Relaxed surfaces of SbAs3V4Si4 (P4mm)

Miller indices refer to the conventional cell with roughly a = 4.8 Å, c = 7.5 Å. A slab's termination, or an adsorbate's site, needn't be the most stable one. Unless it was free, the lattice is the bulk crystal's, which may come from another functional.

A (001) slab (6 As, 2 Sb, 8 Si and 8 V atoms), relaxed in RPBE with the first 12 atoms held:
24
Lattice="4.8973 0 0 0 4.8973 0 0 0 28.1152" pbc="T T F"
Sb 0 0 5.764
As 2.449 2.449 6.306
V 2.449 0 7.162
V 0 2.449 7.162
Si 1.225 1.225 9.023
Si 3.672 1.225 9.023
Si 1.225 3.672 9.023
Si 3.672 3.672 9.023
V 0 0 10.9
V 2.449 2.449 10.948
As 2.449 0 11.923
As 0 2.449 11.923
Sb 0 0 13.702
As 2.449 2.449 13.77
V 2.449 0 14.815
V 0 2.449 14.815
Si 1.225 1.225 16.703
Si 3.672 1.225 16.703
Si 1.225 3.672 16.703
Si 3.672 3.672 16.703
V 0 0 18.573
V 2.449 2.449 18.579
As 2.449 0 19.55
As 0 2.449 19.55

A (001) slab with H added as an adsorbate (12 As, 1 H, 4 Sb, 16 Si and 16 V atoms), relaxed in RPBE with the first 24 atoms held:
49
Lattice="4.8973 4.8973 0 -4.8973 4.8973 0 0 0 28.1152" pbc="T T F"
As 0 2.449 6.071
As -2.449 4.897 6.071
As 2.449 4.897 6.071
As 0 7.346 6.071
V -2.449 2.449 7.044
V 2.449 2.449 7.044
V 0 0 7.05
V 0 4.897 7.05
Si -1.225 1.225 8.921
Si 1.225 1.225 8.921
Si -3.672 3.672 8.921
Si -1.225 3.672 8.921
Si 1.225 3.672 8.921
Si 3.672 3.672 8.921
Si -1.225 6.123 8.921
Si 1.225 6.123 8.921
V 0 2.449 10.811
V -2.449 4.897 10.811
V 2.449 4.897 10.811
V 0 7.346 10.811
Sb 0 0 11.923
As -2.449 2.449 11.86
As 2.449 2.449 11.86
Sb 0 4.897 11.923
As -0.003 2.449 13.698
As -2.449 4.894 13.698
As 2.449 4.9 13.698
As 0.003 7.346 13.698
V 0 0 14.718
V -2.449 2.449 14.678
V 2.449 2.449 14.661
V 0 4.897 14.718
Si -1.223 1.223 16.604
Si 1.226 1.226 16.592
Si -3.674 3.674 16.604
Si -1.223 3.674 16.604
Si 1.226 3.672 16.592
Si 3.672 3.672 16.592
Si -1.226 6.123 16.592
Si 1.223 6.121 16.604
V -0.002 2.449 18.46
V -2.449 4.895 18.46
V 2.449 4.899 18.46
V 0.002 7.346 18.46
As -2.449 2.449 19.343
As 2.449 2.449 19.477
Sb 0 0 19.886
Sb 0 4.897 19.886
H 2.449 2.449 21.012

A (001) slab with H added as an adsorbate (12 As, 1 H, 4 Sb, 16 Si and 16 V atoms), relaxed in RPBE with the first 24 atoms held:
49
Lattice="4.8973 4.8973 0 -4.8973 4.8973 0 0 0 28.1152" pbc="T T F"
Sb 0 0 5.764
Sb 0 4.897 5.764
As -2.449 2.449 6.306
As 2.449 2.449 6.306
V 0 2.449 7.162
V -2.449 4.897 7.162
V 2.449 4.897 7.162
V 0 7.346 7.162
Si -1.225 1.225 9.023
Si 1.225 1.225 9.023
Si -3.672 3.672 9.023
Si -1.225 3.672 9.023
Si 1.225 3.672 9.023
Si 3.672 3.672 9.023
Si -1.225 6.122 9.023
Si 1.225 6.122 9.023
V 0 0 10.9
V -2.449 2.449 10.948
V 2.449 2.449 10.948
V 0 4.897 10.9
As 0 2.449 11.923
As -2.449 4.897 11.923
As 2.449 4.897 11.923
As 0 7.346 11.923
Sb 0.002 4.897 13.696
Sb 4.896 4.897 13.696
As -2.449 2.448 13.762
As 2.449 2.449 13.762
V 0 2.449 14.811
V -2.449 4.897 14.801
V 2.449 4.897 14.816
V 0 7.346 14.811
Si -1.224 1.227 16.7
Si 1.224 1.227 16.69
Si -1.224 3.67 16.69
Si 1.224 3.671 16.7
Si -1.224 6.124 16.69
Si 1.224 6.124 16.7
Si -1.224 8.568 16.7
Si 1.224 8.568 16.69
V 2.449 2.463 18.584
V 0.014 4.897 18.577
V 4.883 4.897 18.577
V 2.449 7.332 18.584
As 0 2.449 19.572
As -2.449 4.897 19.558
As 2.449 4.897 19.566
As 0 7.346 19.572
H -2.449 4.897 21.093

A (001) slab with OH added as an adsorbate (12 As, 1 H, 1 O, 4 Sb, 16 Si and 16 V atoms), relaxed in RPBE with the first 24 atoms held:
50
Lattice="4.8973 4.8973 0 -4.8973 4.8973 0 0 0 28.1152" pbc="T T F"
As 0 2.449 6.071
As -2.449 4.897 6.071
As 2.449 4.897 6.071
As 0 7.346 6.071
V -2.449 2.449 7.044
V 2.449 2.449 7.044
V 0 0 7.05
V 0 4.897 7.05
Si -1.225 1.225 8.921
Si 1.225 1.225 8.921
Si -3.672 3.672 8.921
Si -1.225 3.672 8.921
Si 1.225 3.672 8.921
Si 3.672 3.672 8.921
Si -1.225 6.123 8.921
Si 1.225 6.123 8.921
V 0 2.449 10.811
V -2.449 4.897 10.811
V 2.449 4.897 10.811
V 0 7.346 10.811
Sb 0 0 11.923
As -2.449 2.449 11.86
As 2.449 2.449 11.86
Sb 0 4.897 11.923
As -0.004 2.449 13.698
As -2.45 4.895 13.699
As 2.447 4.9 13.699
As 0.001 7.346 13.699
V 2.447 2.449 14.664
V -0.002 4.897 14.719
V 4.896 4.897 14.719
V 2.447 7.346 14.681
Si 1.225 1.226 16.594
Si -1.225 3.673 16.604
Si 1.225 3.672 16.594
Si 3.669 3.671 16.595
Si -1.229 6.123 16.595
Si 1.221 6.121 16.605
Si 3.672 6.121 16.604
Si 1.221 8.571 16.605
V 0.001 2.449 18.464
V -2.451 4.888 18.457
V 2.446 4.907 18.457
V -0.005 7.346 18.463
As 2.444 2.449 19.427
As 2.446 7.346 19.361
Sb 0.001 0.002 19.891
Sb 0.001 4.896 19.891
O 2.334 2.449 21.282
H -1.656 7.346 21.636

A (001) slab with OH added as an adsorbate (12 As, 1 H, 1 O, 4 Sb, 16 Si and 16 V atoms), relaxed in RPBE with the first 24 atoms held:
50
Lattice="4.8973 4.8973 0 -4.8973 4.8973 0 0 0 28.1152" pbc="T T F"
Sb 0 0 5.764
Sb 0 4.897 5.764
As -2.449 2.449 6.306
As 2.449 2.449 6.306
V 0 2.449 7.162
V -2.449 4.897 7.162
V 2.449 4.897 7.162
V 0 7.346 7.162
Si -1.225 1.225 9.023
Si 1.225 1.225 9.023
Si -3.672 3.672 9.023
Si -1.225 3.672 9.023
Si 1.225 3.672 9.023
Si 3.672 3.672 9.023
Si -1.225 6.122 9.023
Si 1.225 6.122 9.023
V 0 0 10.9
V -2.449 2.449 10.948
V 2.449 2.449 10.948
V 0 4.897 10.9
As 0 2.449 11.923
As -2.449 4.897 11.923
As 2.449 4.897 11.923
As 0 7.346 11.923
Sb 0.002 4.898 13.697
Sb 4.895 4.897 13.696
As -2.449 2.448 13.763
As 2.449 2.449 13.762
V 0.001 2.448 14.81
V -2.449 4.898 14.801
V 2.449 4.897 14.818
V 0 7.346 14.813
Si -1.223 1.227 16.698
Si 1.224 1.227 16.691
Si -3.672 3.672 16.692
Si -1.224 3.671 16.691
Si 1.224 3.67 16.698
Si -1.225 6.123 16.692
Si 1.224 6.125 16.7
Si -1.223 8.568 16.701
V 2.446 2.465 18.584
V 0.016 4.895 18.573
V 4.883 4.9 18.577
V 2.451 7.329 18.58
As -2.447 4.897 19.509
As -0.002 2.452 19.598
As 2.448 4.898 19.574
As 0.001 7.345 19.579
O -2.506 4.951 21.357
H -1.844 4.322 21.698
